Relaxed surfaces of SrNiPd4 (P-6m2)

Miller indices refer to the conventional cell with roughly a = 5.4 Å, c = 4.3 Å. A slab's termination, or an adsorbate's site, needn't be the most stable one. Unless it was free, the lattice is the bulk crystal's, which may come from another functional.

A (10-10) slab (12 Ni, 48 Pd and 12 Sr atoms), relaxed in r2SCAN with the first 24 atoms held:
72
Lattice="6.8759 0 0 3.3804 13.3425 0 0 0 27.9807" pbc="T T F"
Sr 2.128 1.667 12.442
Pd 5.564 1.664 12.404
Pd 2.972 5.006 12.409
Sr 6.411 5.002 12.441
Sr 3.818 8.339 12.442
Pd 7.254 8.335 12.404
Pd 4.662 11.677 12.409
Sr 8.101 11.673 12.441
Pd 6.867 0.004 14.014
Pd 4.268 3.334 14.009
Pd 8.558 6.675 14.014
Pd 5.958 10.005 14.009
Pd 4.466 0.811 14.809
Pd 6.657 2.516 14.809
Pd 1.876 4.154 14.81
Pd 4.071 5.854 14.813
Pd 6.157 7.482 14.809
Pd 8.347 9.187 14.809
Pd 3.566 10.825 14.81
Pd 5.761 12.525 14.813
Ni 2.129 1.66 15.577
Ni 6.403 5.009 15.577
Ni 3.819 8.332 15.577
Ni 8.093 11.68 15.577
Pd 3.417 0.018 7.684
Pd 0.843 3.317 7.685
Pd 5.108 6.69 7.684
Pd 2.533 9.988 7.685
Sr 6.87 0.007 7.869
Sr 4.263 3.326 7.87
Sr 8.56 6.678 7.869
Sr 5.954 9.997 7.87
Pd 6.413 5.003 9.228
Pd 8.103 11.675 9.228
Pd 2.126 1.665 9.287
Pd 3.816 8.336 9.287
Pd 4.526 0.843 10.095
Pd 6.608 2.494 10.099
Pd 1.918 4.191 10.091
Pd 4.03 5.81 10.087
Pd 6.216 7.514 10.095
Pd 8.298 9.166 10.099
Pd 3.608 10.862 10.091
Pd 5.721 12.482 10.087
Ni 6.868 0.012 10.908
Ni 4.265 3.321 10.912
Ni 8.558 6.683 10.908
Ni 5.956 9.992 10.912
Sr 4.285 3.355 17.094
Pd 7.646 3.411 17.13
Pd 5.161 6.605 17.122
Sr 8.521 6.655 17.082
Sr 5.975 10.026 17.094
Pd 9.336 10.082 17.13
Pd 6.851 13.277 17.122
Sr 10.211 13.327 17.082
Pd 2.102 1.662 18.647
Pd 3.793 8.334 18.647
Pd 6.421 5.02 19.067
Pd 8.111 11.691 19.067
Pd 4.481 0.932 19.481
Pd 6.617 2.43 19.491
Pd 2.011 4.129 19.495
Pd 3.942 5.873 19.485
Pd 6.172 7.603 19.481
Pd 8.307 9.101 19.491
Pd 3.701 10.8 19.495
Pd 5.632 12.545 19.485
Ni 4.389 3.445 20.035
Ni 8.434 6.58 20.008
Ni 6.079 10.117 20.035
Ni 10.124 13.251 20.008

A (10-10) slab (12 Ni, 48 Pd and 12 Sr atoms), relaxed in r2SCAN with the first 24 atoms held:
72
Lattice="6.8759 0 0 3.3804 13.3425 0 0 0 27.9433" pbc="T T F"
Pd 6.87 -0.001 12.404
Pd 4.283 3.34 12.408
Pd 8.56 6.67 12.404
Pd 5.974 10.011 12.408
Pd 4.478 0.819 13.205
Pd 6.673 2.518 13.207
Pd 1.882 4.147 13.204
Pd 4.073 5.852 13.203
Pd 6.168 7.49 13.205
Pd 8.363 9.19 13.207
Pd 3.573 10.818 13.204
Pd 5.763 12.523 13.203
Ni 2.129 1.674 13.972
Ni 6.421 4.997 13.971
Ni 3.819 8.345 13.972
Ni 8.111 11.668 13.971
Pd 3.427 0.003 15.507
Sr 6.866 -0.001 15.539
Sr 4.274 3.336 15.54
Pd 7.71 3.332 15.502
Pd 5.118 6.674 15.507
Sr 8.557 6.67 15.539
Sr 5.964 10.007 15.54
Pd 9.4 10.003 15.502
Pd 1.93 1.501 7.816
Pd 6.632 5.171 7.805
Pd 3.621 8.172 7.816
Pd 8.322 11.842 7.805
Pd 4.418 0.951 8.549
Pd 6.553 2.613 8.54
Pd 2.004 4.056 8.543
Pd 4.143 5.712 8.545
Pd 6.109 7.622 8.549
Pd 8.243 9.285 8.54
Pd 3.694 10.727 8.543
Pd 5.833 12.383 8.545
Ni 1.692 6.662 8.7
Ni 3.382 13.333 8.7
Ni 4.265 3.344 9.281
Ni 5.955 10.016 9.281
Sr 2.093 1.635 10.823
Pd 5.592 1.66 10.817
Pd 2.965 5.013 10.809
Sr 6.462 5.037 10.817
Sr 3.783 8.306 10.823
Pd 7.282 8.331 10.817
Pd 4.655 11.684 10.809
Sr 8.152 11.708 10.817
Pd 2.14 1.672 17.086
Pd 6.409 5 17.104
Pd 3.83 8.343 17.086
Pd 8.1 11.672 17.104
Pd 6.624 2.479 17.936
Pd 1.928 4.178 17.942
Pd 4.02 5.833 17.949
Pd 8.315 9.15 17.936
Pd 3.619 10.849 17.942
Pd 5.71 12.504 17.949
Pd 4.516 0.849 17.951
Pd 6.206 7.521 17.951
Ni 4.289 3.35 18.681
Ni 8.531 6.66 18.691
Ni 5.979 10.021 18.681
Ni 10.221 13.331 18.691
Sr 2.129 1.669 20.096
Sr 6.416 5.001 20.114
Sr 3.82 8.34 20.096
Sr 8.106 11.672 20.114
Pd 2.977 4.994 20.248
Pd 4.667 11.666 20.248
Pd 5.579 1.671 20.25
Pd 7.269 8.342 20.25

A (11-21) slab (12 Ni, 48 Pd and 12 Sr atoms), relaxed in r2SCAN with the first 24 atoms held:
72
Lattice="6.8759 0 0 -0.9115 13.7339 0 0 0 27.9933" pbc="T T F"
Pd 1.737 1.562 12.27
Sr 5.176 1.582 12.296
Pd 0.447 3.878 12.296
Pd 4.922 5.01 12.323
Ni 2.585 6.155 12.3
Pd 1.281 8.429 12.27
Sr 4.72 8.449 12.296
Pd -0.008 10.745 12.296
Pd 4.466 11.877 12.323
Ni 2.129 13.022 12.3
Pd 2.836 3.826 13.44
Pd 2.381 10.693 13.44
Pd 3.034 1.44 14.581
Pd 0.641 2.587 14.603
Ni 5.168 3.735 14.576
Sr 0.438 6.019 14.58
Pd 3.874 5.991 14.555
Pd 2.578 8.307 14.581
Pd 0.186 9.454 14.603
Ni 4.713 10.602 14.576
Sr -0.018 12.886 14.58
Pd 3.418 12.857 14.555
Pd 5.423 1.392 15.724
Pd 4.967 8.259 15.724
Pd 2.728 2.057 7.673
Pd 3.423 6.272 7.719
Pd 2.272 8.924 7.673
Pd 2.967 13.139 7.719
Pd 0.297 3.056 7.837
Sr 0.089 6.413 7.834
Pd -0.159 9.923 7.837
Sr -0.367 13.28 7.834
Ni 4.69 4.045 7.875
Ni 4.234 10.912 7.875
Pd 5.08 1.718 8.803
Pd 4.624 8.585 8.803
Pd 2.767 0.601 9.959
Ni 0.459 1.725 10.033
Pd 5.989 3.947 10.024
Pd 4.696 6.247 9.999
Pd 2.311 7.468 9.959
Ni 0.004 8.592 10.033
Pd 5.533 10.813 10.024
Pd 4.24 13.114 9.999
Sr 2.581 3.973 10.08
Sr 2.125 10.84 10.08
Pd 0.224 6.261 11.152
Pd -0.232 13.127 11.152
Sr 3.026 3.578 16.838
Sr 2.57 10.445 16.838
Pd 3.209 0.108 16.865
Ni 0.89 1.321 16.897
Pd 6.46 3.573 16.85
Pd 5.154 5.903 16.874
Pd 2.753 6.975 16.865
Ni 0.434 8.188 16.897
Pd 6.004 10.44 16.85
Pd 4.699 12.77 16.874
Pd 0.62 5.912 18.077
Pd 0.164 12.779 18.077
Pd 2.283 1.198 19.068
Pd 0.932 3.505 19.148
Pd 5.348 4.614 19.139
Ni 2.928 5.65 19.071
Pd 1.827 8.065 19.068
Pd 0.476 10.372 19.148
Pd 4.893 11.481 19.139
Ni 2.472 12.517 19.071
Sr 5.587 1.23 19.155
Sr 5.131 8.097 19.155
Pd 3.323 3.396 20.157
Pd 2.867 10.263 20.157

A (10-11) slab (8 Ni, 32 Pd and 8 Sr atoms, net moment 0.2 μB), relaxed in r2SCAN with the first 20 atoms held:
48
Lattice="6.8759 0 0 -2.584 9.9811 0 0 0 27.9751" pbc="T T F"
Pd 6.429 0.192 11.904
Pd 1.7 5.183 11.904
Sr 1.69 2.23 12.946
Pd 5.126 2.265 12.93
Pd -0.702 4.703 12.93
Sr 3.836 7.22 12.946
Pd 0.396 7.255 12.93
Pd 1.444 9.693 12.93
Ni 3.837 4.263 13.988
Ni -0.893 9.254 13.988
Pd 6.219 0.282 14.537
Pd 1.489 5.273 14.537
Pd 3.83 1.31 15.041
Pd -0.9 6.3 15.041
Pd 1.438 0.829 16.082
Sr 5.973 3.345 16.089
Pd 2.534 3.377 16.082
Pd 3.584 5.819 16.082
Sr 1.243 8.336 16.089
Pd 4.68 8.368 16.082
Ni 4.138 7.086 7.956
Pd 4.196 4.454 8.421
Pd 1.817 8.036 8.388
Pd -0.435 3.124 8.57
Pd -0.653 8.841 8.562
Sr 4.199 1.173 9.699
Pd 0.888 1.129 9.765
Pd 1.939 3.597 9.76
Sr -0.413 6.053 9.842
Pd 3.955 8.668 9.832
Pd 2.977 6.189 9.923
Ni 1.674 8.184 10.892
Ni -0.343 3.066 10.969
Pd 4.143 4.134 11.268
Pd -0.63 9.127 11.308
Ni 1.238 5.413 17.099
Ni 6.043 0.336 17.199
Pd 3.696 1.377 17.576
Pd -1.134 6.408 17.683
Pd 3.321 7.465 18.175
Pd 1.387 2.255 18.487
Pd -0.015 4.409 19.018
Sr 3.533 4.531 19.083
Pd 5.735 1.95 19.174
Pd 0.996 6.9 19.172
Sr -1.282 9.226 19.187
Pd 2.009 9.452 19.222
Ni 3.34 1.53 19.936

A (11-20) slab (16 Ni, 64 Pd and 16 Sr atoms), relaxed in r2SCAN with the first 40 atoms held:
96
Lattice="12.6334 0 0 1.3437 12.5751 0 0 0 26.2071" pbc="T T F"
Sr 6.317 0.001 11.745
Ni 1.169 1.042 11.745
Pd 11.246 1.592 11.745
Pd 8.646 2.095 11.745
Sr 3.494 3.143 11.745
Ni 10.97 4.198 11.745
Pd 8.431 4.738 11.745
Pd 5.831 5.246 11.745
Sr 0.672 6.288 11.745
Ni 8.158 7.329 11.745
Pd 5.602 7.879 11.745
Pd 3.001 8.383 11.745
Sr 10.482 9.431 11.745
Ni 5.325 10.486 11.745
Pd 2.787 11.026 11.745
Pd 12.819 11.533 11.745
Pd 6.638 3.136 13.132
Pd 12.955 3.136 13.075
Pd 3.814 6.272 13.135
Pd 10.131 6.272 13.072
Pd 7.31 9.423 13.075
Pd 13.627 9.423 13.132
Pd 4.486 12.559 13.072
Pd 10.803 12.559 13.135
Sr 0 0.001 14.462
Ni 7.486 1.042 14.462
Pd 4.93 1.592 14.462
Pd 2.329 2.095 14.462
Sr 9.81 3.143 14.462
Ni 4.653 4.198 14.462
Pd 2.115 4.738 14.462
Pd 12.147 5.246 14.462
Sr 6.988 6.288 14.462
Ni 1.841 7.329 14.462
Pd 11.918 7.879 14.462
Pd 9.318 8.383 14.462
Sr 4.165 9.431 14.462
Ni 11.642 10.486 14.462
Pd 9.103 11.026 14.462
Pd 6.503 11.533 14.462
Pd 3.791 6.242 7.741
Pd 10.78 12.53 7.741
Pd 6.654 3.128 7.783
Pd 1.009 9.416 7.783
Ni 7.38 0.907 8.929
Ni 4.536 4.116 8.947
Ni 1.736 7.194 8.929
Ni 11.525 10.404 8.947
Pd 4.911 1.591 9.144
Pd 2.326 2.081 9.076
Sr 9.754 3.097 9.091
Pd 12.145 5.248 9.136
Sr 6.944 6.233 9.087
Pd 11.9 7.879 9.144
Pd 9.315 8.369 9.076
Sr 4.11 9.384 9.091
Pd 6.5 11.536 9.136
Sr 13.932 12.52 9.087
Pd 2.086 4.7 9.151
Pd 9.074 10.987 9.151
Pd 3.832 6.286 10.348
Pd 10.821 12.573 10.348
Pd 12.946 3.098 10.402
Pd 6.657 3.151 10.38
Pd 10.115 6.275 10.416
Pd 1.012 9.438 10.38
Pd 7.301 9.386 10.402
Pd 4.471 12.563 10.416
Pd 6.629 3.098 15.805
Pd 0.341 3.151 15.827
Pd 3.799 6.275 15.791
Pd 7.329 9.438 15.827
Pd 13.617 9.386 15.805
Pd 10.787 12.563 15.791
Pd 10.149 6.286 15.859
Pd 4.504 12.573 15.859
Pd 11.228 1.591 17.063
Pd 8.643 2.081 17.131
Sr 3.438 3.097 17.116
Pd 8.402 4.7 17.056
Pd 5.828 5.248 17.071
Sr 13.261 6.233 17.12
Pd 5.583 7.879 17.063
Pd 2.998 8.369 17.131
Sr 10.426 9.384 17.116
Pd 2.757 10.987 17.056
Pd 12.817 11.536 17.071
Sr 7.616 12.52 17.12
Ni 1.064 0.907 17.278
Ni 10.853 4.116 17.26
Ni 8.052 7.194 17.278
Ni 5.208 10.404 17.26
Pd 0.337 3.128 18.424
Pd 7.325 9.416 18.424
Pd 10.108 6.242 18.466
Pd 4.463 12.53 18.466

A (30-31) slab (16 Ni, 64 Pd and 16 Sr atoms, net moment 1.2 μB), relaxed in r2SCAN with the first 26 atoms held:
96
Lattice="10.8648 0 0 -2.7162 13.5227 0 0 0 27.1481" pbc="T T F"
Pd 0 0.333 12.098
Pd 5.432 0.333 12.098
Sr 2.716 2.322 12.802
Sr 8.149 2.322 12.802
Pd 0 6.831 12.802
Pd 5.432 6.831 12.802
Pd -1.389 9.093 12.782
Pd 1.389 9.093 12.782
Pd 4.043 9.093 12.782
Pd 6.822 9.093 12.782
Ni 2.716 11.33 12.799
Ni 8.149 11.33 12.799
Pd 0 4.294 13.574
Pd 5.432 4.294 13.574
Ni 0 1.784 14.272
Ni 5.432 1.784 14.272
Sr 2.716 6.285 14.27
Sr 8.149 6.285 14.27
Pd 0 10.789 14.279
Pd 5.432 10.789 14.279
Pd -1.387 13.048 14.254
Pd 1.387 13.048 14.254
Pd 4.045 13.048 14.254
Pd 6.819 13.048 14.254
Pd 0 8.256 15.035
Pd 5.432 8.256 15.035
Pd 2.703 2.092 7.811
Pd 4.087 10.592 8.381
Sr 0.071 3.907 8.549
Sr 5.441 3.89 8.525
Pd -1.312 10.715 8.466
Pd 6.709 10.652 8.476
Pd 1.315 10.818 8.519
Ni -0.152 13.03 8.513
Pd 2.63 8.359 8.597
Pd 8.139 8.368 8.601
Ni 5.379 12.847 8.723
Pd 2.738 5.793 9.049
Pd 8.132 5.809 9.068
Pd 8.095 12.573 9.592
Pd 2.963 12.541 9.667
Pd 4.064 1.097 9.845
Pd 9.432 1.233 9.839
Pd 6.856 1.335 9.837
Pd 1.378 1.233 9.934
Sr -0.025 8.105 9.887
Sr 5.395 8.06 9.864
Ni 2.807 3.376 9.964
Ni 8.206 3.432 10.006
Pd 2.72 10.008 10.681
Pd 8.146 10.026 10.681
Ni 2.682 7.425 11.191
Ni 8.116 7.444 11.197
Pd 5.359 2.896 11.339
Pd 1.37 5.158 11.256
Pd 4.034 5.195 11.29
Pd 6.799 5.162 11.273
Pd 9.472 5.221 11.283
Sr 0.007 11.924 11.339
Pd -0.082 2.909 11.357
Sr 5.466 11.871 11.427
Pd 1.34 3.476 15.738
Pd 4.095 3.476 15.741
Ni 0.011 5.755 15.712
Ni 5.423 5.756 15.715
Sr 8.151 10.238 15.747
Pd 2.72 1.185 15.838
Pd 8.149 1.204 15.812
Pd 6.76 3.497 15.779
Pd 9.539 3.499 15.781
Sr 2.713 10.213 15.787
Pd -0.005 12.125 16.473
Pd 5.435 12.132 16.478
Sr -0.001 0.603 17.158
Sr 5.436 0.588 17.153
Pd 2.717 5.183 17.216
Pd -1.362 7.443 17.15
Pd 6.794 7.447 17.152
Pd 1.315 7.469 17.183
Pd 4.117 7.471 17.183
Pd 8.146 5.197 17.29
Ni -0.035 9.62 17.661
Ni 5.463 9.627 17.654
Pd 2.713 2.628 18.039
Pd 8.148 2.613 18.038
Ni 2.724 0.172 18.425
Ni 8.144 0.162 18.435
Pd 8.152 9.284 18.516
Sr 0.043 4.805 18.572
Sr 5.388 4.804 18.574
Pd 2.714 9.251 18.634
Pd 1.356 11.538 18.655
Pd 4.071 11.537 18.659
Pd -1.362 11.573 18.666
Pd 6.795 11.568 18.669
Pd 2.716 6.685 19.361

A (21-31) slab (16 Ni, 64 Pd and 16 Sr atoms), relaxed in r2SCAN with the first 36 atoms held:
96
Lattice="10.3102 0 0 5.1167 12.7777 0 0 0 28.2" pbc="T T F"
Pd 3.016 2.011 11.736
Pd 5.575 8.4 11.736
Sr 4.282 5.209 11.766
Pd 9.402 5.192 11.77
Sr 6.84 11.598 11.766
Pd 11.961 11.58 11.77
Pd 11.736 4.05 12.318
Pd 14.294 10.439 12.318
Pd 9.037 0.285 12.607
Pd 11.595 6.674 12.607
Ni 8.867 2.889 12.854
Ni 11.426 9.278 12.854
Pd 0.824 1.71 13.408
Sr 6.01 1.718 13.403
Pd 7.305 4.903 13.37
Pd 3.383 8.099 13.408
Sr 8.569 8.107 13.403
Pd 9.863 11.292 13.37
Pd 3.15 0.555 13.949
Pd 5.709 6.944 13.949
Pd 3.019 3.186 14.251
Pd 5.577 9.575 14.251
Ni 2.851 5.774 14.498
Ni 5.409 12.163 14.498
Pd 9.033 1.421 15.011
Pd 5.109 4.601 15.045
Sr 10.298 4.618 15.041
Pd 11.592 7.81 15.011
Pd 7.667 10.99 15.045
Sr 12.857 11.007 15.041
Pd 7.442 3.46 15.594
Pd 10.001 9.848 15.594
Pd 7.302 6.084 15.882
Pd 9.86 12.472 15.882
Ni 4.574 2.299 16.129
Ni 7.132 8.687 16.129
Pd 11.623 4.476 7.704
Pd 14.181 10.865 7.704
Ni 8.769 0.553 8.238
Ni 11.327 6.942 8.238
Pd 7.353 2.6 8.441
Pd 9.912 8.988 8.441
Pd 3.36 5.977 8.55
Pd 5.919 12.366 8.55
Sr 8.494 5.731 8.57
Sr 11.053 12.12 8.57
Pd 5.585 4.626 9.026
Pd 8.143 11.015 9.026
Pd 2.973 0.888 9.352
Ni 3.057 3.538 9.353
Pd 5.532 7.277 9.352
Ni 5.615 9.927 9.353
Pd 5.147 2.241 10.117
Sr 10.416 2.336 10.104
Pd 11.629 5.405 10.149
Pd 7.705 8.63 10.117
Sr 12.975 8.725 10.104
Pd 14.187 11.794 10.149
Pd 7.516 1.131 10.606
Pd 10.075 7.519 10.606
Pd 7.304 3.782 10.941
Pd 9.863 10.171 10.941
Ni 7.117 6.355 11.222
Ni 9.675 12.743 11.222
Sr 1.761 1.135 16.645
Sr 4.319 7.524 16.645
Pd 6.857 1.085 16.716
Pd 3.005 4.248 16.678
Pd 9.415 7.474 16.716
Pd 5.564 10.637 16.678
Pd 11.823 6.384 17.169
Pd 14.381 12.773 17.169
Pd 9.034 2.593 17.528
Pd 11.593 8.982 17.528
Ni 8.712 5.184 17.897
Ni 11.271 11.573 17.897
Pd 4.674 0.979 18.238
Pd 7.233 7.368 18.238
Sr 5.855 4.036 18.332
Pd 11.052 4.14 18.318
Sr 8.414 10.425 18.332
Pd 13.611 10.529 18.318
Pd 2.935 2.856 19.002
Pd 5.494 9.244 19.002
Pd 2.999 5.543 19.136
Pd 5.557 11.932 19.136
Ni 10.795 1.769 19.311
Ni 13.353 8.158 19.311
Sr 7.836 0.52 19.842
Sr 10.394 6.909 19.842
Pd 2.603 0.405 19.852
Pd 5.161 6.794 19.852
Pd 9.032 3.527 19.956
Pd 11.59 9.915 19.956
Pd 7.589 5.673 20.198
Pd 10.147 12.062 20.198
